Relaxed crystal structures

BaIF (P4/nmm), relaxed in r2SCAN:
{"group": "P4/nmm", "origin": 2, "cell": {"a": 4.671, "c": 8.072}, "sites": [["Ba", "2c", 0.25, 0.25, 0.1669], ["I", "2c", 0.25, 0.25, 0.6551], ["F", "2a", 0.75, 0.25, 0]]}

Cs2BaF4 (I-42d), relaxed in r2SCAN:
{"group": "I-42d", "cell": {"a": 8.368, "c": 8.701}, "sites": [["Ba", "4a", 0, 0, 0], ["Cs", "8d", 0.3938, 0.25, 0.125], ["F", "16e", 0.066, 0.3123, -0.0243]]}

RaBaI2F2 (P4mm), relaxed in r2SCAN:
{"group": "P4mm", "cell": {"a": 4.755, "c": 8.054}, "sites": [["Ba", "1a", 0, 0, 0.162], ["Ra", "1b", 0.5, 0.5, 0.8241], ["I", "1b", 0.5, 0.5, 0.3355], ["I", "1a", 0, 0, 0.6439], ["F", "2c", 0.5, 0, -0.0014]]}

Ra2BaI3F3 (Pmmn), relaxed in r2SCAN:
{"group": "Pmmn", "origin": 2, "cell": {"a": 4.784, "b": 14.35, "c": 8.053}, "sites": [["Ba", "2a", 0.25, 0.25, 0.1624], ["Ra", "4e", 0.25, 0.5831, 0.1726], ["I", "2a", 0.25, 0.25, 0.6504], ["I", "4e", 0.25, 0.5867, 0.6572], ["F", "2b", 0.75, 0.25, 0.0013], ["F", "4e", 0.25, 0.4135, 0.0008]]}

CsBaIF2 (I4mm), relaxed in r2SCAN:
{"group": "I4mm", "cell": {"a": 4.53, "c": 15.33}, "sites": [["Ba", "2a", 0, 0, 0.0935], ["Cs", "2a", 0, 0, 0.3971], ["I", "2a", 0, 0, 0.7316], ["F", "4b", 0, 0.5, 0.0173]]}

BaIF (Pnma), relaxed in r2SCAN:
{"group": "Pnma", "cell": {"a": 8.254, "b": 4.539, "c": 10.328}, "sites": [["Ba", "4c", 0.3089, 0.25, 0.0707], ["F", "4c", 0.115, 0.25, 0.4749], ["I", "4c", 0.0108, 0.25, 0.8144]]}

Ra2BaI3F3 (P4/nmm), relaxed in r2SCAN:
{"group": "P4/nmm", "origin": 2, "cell": {"a": 4.784, "c": 24.146}, "sites": [["Ba", "2c", 0.25, 0.25, 0.0533], ["Ra", "2c", 0.25, 0.25, 0.3885], ["Ra", "2c", 0.25, 0.25, 0.7275], ["I", "2c", 0.25, 0.25, 0.2129], ["I", "2c", 0.25, 0.25, 0.5519], ["I", "2c", 0.25, 0.25, 0.8895], ["F", "2a", 0.75, 0.25, 0], ["F", "4f", 0.75, 0.25, 0.3305]]}

Ra2BaI3F3 (Cmme), relaxed in r2SCAN:
{"group": "Cmme", "cell": {"a": 6.769, "b": 20.302, "c": 8.048}, "sites": [["Ba", "4g", 0, 0.25, 0.1645], ["Ra", "8m", 0, 0.0843, 0.8287], ["I", "4g", 0, 0.25, 0.6525], ["I", "8m", 0, 0.085, 0.3441], ["F", "4a", 0.25, 0, 0], ["F", "8j", 0.25, 0.1699, 0]]}
